Cs2AgCoI5Cl (Cm)

Cs2AgCoI5Cl was derived from Rb2AgCoCl6 (P-3m1; itself a constructed crystal) by replacing Rb by Cs, then replacing 83.3% of the Cl by I in an ordered pattern.

How was it computed?
The geometry is from HSE06 (VASP, 450 eV cutoff) under symmetry constraints. Values from r2SCAN (VASP) follow a separate relaxation.

Computing times, on virtual CPUs of a shared Intel Xeon server
Method | k-points | One run
HSE06 (VASP) | 3×3×3 | not given
r2SCAN (VASP) | 5×5×4 | not given
rSCAN (GPAW) | 5×5×4 | 21 min on 8 CPUs
mTASK (VASP) | 5×5×4 | not given
M08-SO (VASP) | 3×3×2 | not given
One run is the wall time to compute the 10-atom cell from scratch, at fixed geometry with those k-points, plus any analysis of its bands, orbitals and charges, which differs between methods. Semilocal runs correct the energies, forces and stresses of HSE06 (VASP) for a coarse k-mesh, and a single run's time leaves them out.

The properties listed below are for a state with no moment on Co. Spin-orbit coupling is left out of the properties listed below, though the crystal holds I. The formation energy's elemental references include the I2 molecule. The HSE06 k-mesh is coarse, which can put its gap about 0.05 eV off.

What does the calculation predict?
Property | Method and value
Band gap (eV) | HSE06 gives 1.62, r2SCAN gives 0.71
Formation energy (eV/atom) | HSE06 gives −0.972, r2SCAN gives −1.032
Volume per atom (Å³) | HSE06 gives 40.38, r2SCAN gives 38.67

In HSE06 the gap is indirect. M08-SO typically makes a semiconductor's gap 1.7 eV too wide. The hybrid M08-SO in the program VASP disagrees on the band gap, giving 3.90 eV. Local-orbital PBEsol in the program SIESTA disagrees on the volume per atom, giving 35.79 Å³.

What is known of its stability?
At 0 K, the machine-learned potential SevenNet-l3i5+D3(BJ) finds no imaginary vibration in a supercell of 80 atoms. Its HSE06 energy of mixing from Cs2AgCoCl6 and Cs2AgCoI6 in the P-3m1 structure is +5 meV/atom.

Where are the atoms?
data_Cs2AgCoI5Cl
_symmetry_space_group_name_H-M 'Cm'
_symmetry_Int_Tables_number 8
_cell_length_a 13.988
_cell_length_b 8.03
_cell_length_c 7.229
_cell_angle_alpha 90
_cell_angle_beta 96
_cell_angle_gamma 90
loop_
_atom_site_label
_atom_site_fract_x
_atom_site_fract_y
_atom_site_fract_z
I1 0.4157 0.2673 0.2747
I2 0.0794 0.2313 0.7232
I3 0.1476 0 0.3096
Cl1 0.8674 0 0.6644
Co1 0.9976 0 0.4987
Cs1 0.3423 0 0.7278
Cs2 0.6651 0 0.3106
Ag1 0.9895 0 0.993